Relaxed structures: F-43m BP(110) on Fd-3m Si(110)

3 cells of BP(110) on 2 of Si(110), with [1-1-2] along [001]; the film is strained by −2.0% and −2.0% in the plane and +0.8% along its normal. The learned potential PET-MAD placed the film on the substrate, for up to three pairs of terminations. DFT then relaxed up to 6 Å on each side of the interface, with the rest of the substrate held and the rest of the film rigid, and the same atoms of each slab alone.

The strained slab of F-43m BP(110) alone (42 B and 42 P atoms), relaxed in r2SCAN+rVV10:
84
Lattice="0 5.431 0 -7.6806 0 0 0 0 34.56" pbc="T T F"
P -0.019 0.584 6.611
P -2.58 2.394 6.612
P -5.14 4.204 6.611
B -5.872 0.454 7.113
B -0.752 2.264 7.113
B -3.312 4.074 7.113
P -5.075 1.579 8.407
B -3.156 1.577 8.391
P -7.636 3.389 8.408
B -5.716 3.387 8.392
P -2.515 5.199 8.407
B -0.596 5.197 8.391
P -7.642 0.661 10.012
B -5.716 0.672 10.037
P -2.522 2.473 10.012
B -0.595 2.481 10.037
P -5.082 4.283 10.012
B -3.156 4.293 10.037
P -5.08 1.572 11.639
B -3.153 1.581 11.633
P -7.64 3.382 11.638
B -5.713 3.391 11.633
P -2.52 5.193 11.638
B -0.594 5.201 11.634
P -7.641 0.664 13.246
B -5.713 0.675 13.247
P -2.52 2.474 13.246
B -0.593 2.485 13.247
P -5.08 4.285 13.246
B -3.153 4.295 13.247
P -5.08 1.569 14.859
B -3.153 1.58 14.859
P -7.641 3.379 14.859
B -5.713 3.39 14.859
P -2.52 5.19 14.859
B -0.593 5.201 14.859
P -7.641 0.664 16.472
B -5.713 0.675 16.472
P -2.52 2.474 16.472
B -0.593 2.485 16.472
P -5.08 4.285 16.472
B -3.153 4.295 16.472
P -5.08 1.569 18.085
B -3.153 1.58 18.085
P -7.641 3.379 18.085
B -5.713 3.39 18.085
P -2.52 5.19 18.085
B -0.593 5.201 18.085
P -7.641 0.664 19.697
B -5.713 0.675 19.698
P -2.52 2.474 19.697
B -0.593 2.485 19.698
P -5.08 4.285 19.697
B -3.153 4.295 19.698
P -5.08 1.569 21.31
B -3.153 1.58 21.31
P -7.641 3.379 21.31
B -5.713 3.39 21.31
P -2.52 5.19 21.31
B -0.593 5.201 21.31
P -7.641 0.664 22.923
B -5.713 0.675 22.923
P -2.52 2.474 22.923
B -0.593 2.485 22.923
P -5.08 4.285 22.923
B -3.153 4.295 22.923
P -5.085 1.567 24.542
B -3.156 1.579 24.522
P -7.645 3.377 24.542
B -5.716 3.389 24.522
P -2.525 5.187 24.542
B -0.596 5.2 24.522
P -7.636 0.68 26.144
P -2.515 2.49 26.144
P -5.076 4.3 26.144
B -5.717 0.677 26.177
B -0.596 2.487 26.177
B -3.156 4.298 26.177
B -3.307 1.376 27.443
B -5.867 3.186 27.443
B -0.747 4.997 27.443
P -5.131 1.51 27.938
P -0.011 3.321 27.938
P -2.571 5.131 27.938
